Relaxed crystal structures

La5RhGa2 (Pbam), relaxed in r2SCAN:
{"group": "Pbam", "cell": {"a": 8.054, "b": 12.255, "c": 4.802}, "sites": [["La", "2a", 0, 0, 0], ["La", "4g", 0.1409, 0.2961, 0], ["La", "4h", 0.1889, 0.5773, 0.5], ["Rh", "2c", 0, 0.5, 0], ["Ga", "4h", 0.0747, 0.8329, 0.5]]}

La4O (P-43m), no spin, relaxed in r2SCAN:
{"group": "P-43m", "cell": {"a": 5.609}, "sites": [["O", "1a", 0, 0, 0], ["La", "4e", 0.2393, 0.2393, 0.2393]]}

La4F (P-43m), no spin, relaxed in r2SCAN:
{"group": "P-43m", "cell": {"a": 5.62}, "sites": [["F", "1a", 0, 0, 0], ["La", "4e", 0.2481, 0.2481, 0.2481]]}

La5Ga3F (P4/ncc), no spin, relaxed in r2SCAN:
{"group": "P4/ncc", "origin": 2, "cell": {"a": 8.195, "c": 14.745}, "sites": [["La", "4c", 0.25, 0.25, 0.2883], ["La", "16g", 0.4331, 0.9054, 0.3949], ["Ga", "4c", 0.25, 0.25, 0.0013], ["Ga", "8f", 0.3671, 0.6329, 0.25], ["F", "4b", 0.75, 0.25, 0]]}

La5Ga3O (P4/ncc), no spin, relaxed in r2SCAN:
{"group": "P4/ncc", "origin": 2, "cell": {"a": 8.17, "c": 14.893}, "sites": [["La", "4c", 0.25, 0.25, 0.2779], ["La", "16g", 0.4242, 0.8995, 0.4013], ["Ga", "4c", 0.25, 0.25, -0.0071], ["Ga", "8f", 0.3657, 0.6343, 0.25], ["O", "4b", 0.75, 0.25, 0]]}

La4N (Pm-3m), no spin, relaxed in r2SCAN:
{"group": "Pm-3m", "cell": {"a": 5.242}, "sites": [["N", "1b", 0.5, 0.5, 0.5], ["La", "1a", 0, 0, 0], ["La", "3c", 0, 0.5, 0.5]]}

La5RhGa2 (Pbam), relaxed in revTPSS:
{"group": "Pbam", "cell": {"a": 7.829, "b": 12.128, "c": 4.8}, "sites": [["La", "2a", 0, 0, 0], ["La", "4g", 0.14, 0.292, 0], ["La", "4h", 0.1888, 0.5756, 0.5], ["Rh", "2c", 0, 0.5, 0], ["Ga", "4h", 0.0796, 0.8346, 0.5]]}
